Relaxed structures: Fm-3m YB12(111) on P6/mmm SrPd5(0001)

1 cell of YB12(111) on 1 of SrPd5(0001), with [1-10] along [11-20]; the film is strained by +1.8% and +1.8% in the plane and −0.2% along its normal. The learned potential PET-MAD placed the film on the substrate, for up to three pairs of terminations. DFT then relaxed up to 6 Å on each side of the interface, with the rest of the substrate held and the rest of the film rigid, and the same atoms of each slab alone.

The interface (36 B, 15 Pd, 3 Sr and 3 Y atoms), relaxed in r2SCAN+rVV10:
57
Lattice="5.3874 0 0 -2.6937 4.6656 0 0 0 38.4" pbc="T T F"
Pd 2.693 0.004 7.307
Pd -1.344 2.333 7.307
Pd 1.345 2.335 7.309
Sr 0.004 0.004 9.408
Pd 2.697 1.56 9.502
Pd 0.006 3.114 9.504
Pd 2.693 0 11.666
Pd -1.343 2.329 11.665
Pd 1.347 2.331 11.668
Sr -2.691 4.662 13.678
Pd 2.689 1.556 13.875
Pd 0.012 3.102 13.868
Pd 1.35 2.328 16.084
Pd 4.039 2.33 16.067
Pd 0 4.664 16.067
Sr 2.692 4.663 17.6
Pd 2.698 1.549 18.392
Pd -0.011 3.113 18.361
B 1.795 0.015 19.913
B 3.584 0.008 19.905
B 0.897 1.55 19.912
B 4.475 1.553 19.906
B 1.795 3.106 19.913
B 3.574 3.099 19.912
B -0.915 2.586 21.404
B 0.898 2.587 21.407
B -0.006 4.159 21.404
Y 5.378 0.001 22.009
B 2.688 0.51 22.786
B 1.781 2.076 22.788
B 3.59 2.078 22.785
B 0.87 1.55 24.239
B -0.885 1.555 24.237
B -1.795 3.129 24.241
B 1.776 3.124 24.242
B -0.912 4.645 24.242
B 0.903 4.645 24.239
B 1.781 1.031 25.701
B 3.593 1.033 25.7
B 2.686 2.6 25.703
Y -0.007 3.109 26.398
B 0.895 0.523 27.076
B 4.478 0.523 27.078
B 2.686 3.624 27.08
B 0.903 1.571 28.534
B 4.464 1.571 28.535
B 1.778 3.086 28.534
B 3.589 3.086 28.535
B -0.883 4.663 28.524
B 0.866 4.663 28.527
B -0.01 1.015 29.993
B -1.825 4.169 29.987
B 1.811 4.162 29.987
Y 2.681 1.558 30.662
B -0.007 2.192 31.168
B -0.806 3.579 31.161
B 0.795 3.576 31.164

The strained slab of Fm-3m YB12(111) alone (36 B and 3 Y atoms), relaxed in r2SCAN+rVV10:
39
Lattice="5.3874 0 0 -2.6937 4.6656 0 0 0 25.6" pbc="T T F"
B 3.991 1.765 7.032
B 3.228 0.225 7.11
B 3.086 3.308 7.22
B 0.167 2.07 7.349
B -1.001 4.258 7.281
B 1.419 3.415 7.438
B -0.978 2.653 8.68
B 0.144 4.121 8.708
B 0.85 2.509 8.812
Y 5.307 0.016 9.441
B 2.766 0.501 10.115
B 1.77 1.985 10.132
B 3.563 2.118 10.103
B 0.87 1.545 11.568
B -0.885 1.55 11.565
B -1.795 3.125 11.57
B 1.776 3.12 11.57
B -0.913 4.641 11.571
B 0.903 4.641 11.568
B 1.781 1.027 13.029
B 3.593 1.029 13.029
B 2.685 2.596 13.032
Y -0.008 3.105 13.726
B 0.895 0.519 14.404
B 4.478 0.519 14.407
B 2.685 3.619 14.409
B 0.903 1.566 15.863
B 4.463 1.566 15.864
B 1.778 3.082 15.863
B 3.589 3.082 15.863
B -0.883 4.658 15.853
B 0.866 4.658 15.856
B -0.011 1.011 17.321
B -1.825 4.164 17.316
B 1.811 4.158 17.315
Y 2.681 1.553 17.991
B -0.008 2.188 18.497
B -0.807 3.574 18.49
B 0.794 3.571 18.492

The interface (36 B, 15 Pd, 3 Sr and 3 Y atoms), relaxed in r2SCAN+rVV10:
57
Lattice="5.3874 0 0 -2.6937 4.6656 0 0 0 38.4" pbc="T T F"
Pd 2.695 1.562 7.225
Pd 0 3.116 7.226
Sr -0.001 0.004 7.528
Pd 2.694 0.002 9.435
Pd -1.346 2.334 9.436
Pd 1.347 2.333 9.436
Pd 2.694 1.556 11.61
Pd 0 3.112 11.61
Sr 5.386 0.001 11.684
Pd 2.703 0.002 13.805
Pd -1.341 2.335 13.754
Pd 1.355 2.336 13.806
Sr 0.019 0.007 16.028
Pd 2.797 1.624 15.986
Pd -0.086 3.046 15.98
Pd 1.372 2.371 18.114
Pd 0.05 4.661 18.103
Pd -1.335 2.337 18.512
B 4.962 0.722 19.951
B 3.157 0.847 20.025
B 0.33 2.282 19.998
B 2.318 2.315 20.028
B -0.557 3.828 19.995
B 3.104 3.946 19.956
B 3.995 0.229 21.446
B 0.392 3.339 21.43
B 2.191 3.344 21.447
Y 1.323 0.769 22.087
B 3.999 1.262 22.828
B -0.49 2.833 22.824
B 3.09 2.829 22.83
B 3.091 0.736 24.283
B 4.906 0.736 24.28
B 0.425 2.312 24.277
B 2.18 2.306 24.28
B -0.485 3.886 24.282
B 3.086 3.881 24.282
B -0.485 1.79 25.741
B 3.091 1.788 25.741
B -1.392 3.357 25.744
Y 1.302 3.866 26.438
B 0.4 1.28 27.119
B 2.205 1.28 27.117
B -1.392 4.38 27.121
B 3.12 0.754 28.565
B 4.87 0.754 28.568
B 0.386 2.327 28.576
B 2.213 2.327 28.575
B -0.489 3.843 28.576
B 3.087 3.843 28.575
B 0.427 0.253 30.027
B 2.178 0.26 30.028
B 1.299 1.772 30.033
Y 3.991 2.314 30.703
B 1.302 2.949 31.209
B 0.503 4.335 31.202
B 2.104 4.332 31.204

The interface (36 B, 15 Pd, 3 Sr and 3 Y atoms), relaxed in r2SCAN+rVV10:
57
Lattice="5.3874 0 0 -2.6937 4.6656 0 0 0 38.4" pbc="T T F"
Pd 2.695 1.562 7.074
Pd 0 3.116 7.076
Sr -0.001 0.004 7.377
Pd 2.694 0.002 9.284
Pd -1.346 2.334 9.285
Pd 1.347 2.333 9.285
Sr 5.386 0.001 11.534
Pd 2.694 1.556 11.459
Pd 0 3.112 11.46
Pd -1.344 2.334 13.643
Pd 1.345 2.331 13.637
Pd 0.004 4.662 13.645
Pd 2.685 1.559 15.834
Sr -2.692 4.662 15.779
Pd 0.016 3.099 15.876
Pd -1.341 2.331 18.068
Pd 1.352 2.322 18.078
Pd 0.002 4.655 18.069
B 1.838 1.049 19.816
B 3.553 1.055 19.807
B 2.701 2.541 19.814
Y -0.017 3.12 20.543
B 0.887 0.512 21.124
B 4.492 0.51 21.13
B 2.69 3.634 21.123
B 1.806 0.007 22.59
B 3.558 0.006 22.596
B 0.895 1.575 22.583
B 4.466 1.576 22.595
B 1.776 3.098 22.583
B 3.588 3.094 22.585
B -1.803 4.145 24.048
B 1.775 4.145 24.049
B -0.012 1.051 24.052
Y 2.681 1.554 24.733
B -0.011 2.065 25.431
B -0.918 3.631 25.428
B 0.892 3.635 25.427
B 1.771 0.014 26.892
B 3.587 0.019 26.891
B 0.898 1.535 26.889
B 4.47 1.535 26.892
B 1.803 3.11 26.887
B 3.559 3.105 26.889
B -0.896 2.599 28.32
B 0.901 2.605 28.358
B -0.003 4.158 28.362
Y 2.651 4.649 28.993
B 3.582 2.074 29.656
B 2.731 0.532 29.762
B 1.824 2.126 29.758
B 4.223 1.297 31.067
B 0.686 1.408 31.13
B 3.229 3.017 31.072
B -1.142 4.546 31.137
B 1.502 2.973 31.354
B 0.628 4.49 31.352

The strained slab of Fm-3m YB12(111) alone (36 B and 3 Y atoms), relaxed in r2SCAN+rVV10:
39
Lattice="5.3874 0 0 -2.6937 4.6656 0 0 0 25.6" pbc="T T F"
B 1.896 1.071 7.107
B 3.499 1.081 7.081
B 2.7 2.467 7.102
Y -0.005 3.114 7.569
B 0.877 0.499 8.278
B 4.502 0.497 8.268
B 2.684 3.64 8.27
B -0.894 1.574 9.716
B 0.903 1.569 9.732
B -1.774 3.099 9.71
B 1.783 3.094 9.73
B -0.874 4.654 9.727
B 0.879 4.654 9.727
B -0.009 1.048 11.193
B -1.794 4.139 11.187
B 1.781 4.14 11.19
Y 2.686 1.551 11.876
B -0.007 2.062 12.575
B -0.913 3.628 12.572
B 0.896 3.632 12.571
B 1.775 0.011 14.035
B 3.592 0.016 14.035
B 0.902 1.532 14.033
B 4.474 1.532 14.036
B 1.808 3.107 14.03
B 3.563 3.102 14.033
B -0.891 2.596 15.464
B 0.906 2.602 15.502
B 0.002 4.155 15.505
Y 2.656 4.646 16.137
B 3.586 2.071 16.8
B 2.736 0.529 16.906
B 1.828 2.123 16.902
B 4.228 1.294 18.21
B 3.234 3.014 18.215
B 0.69 1.405 18.273
B -1.138 4.543 18.28
B 1.507 2.97 18.498
B 0.633 4.487 18.495
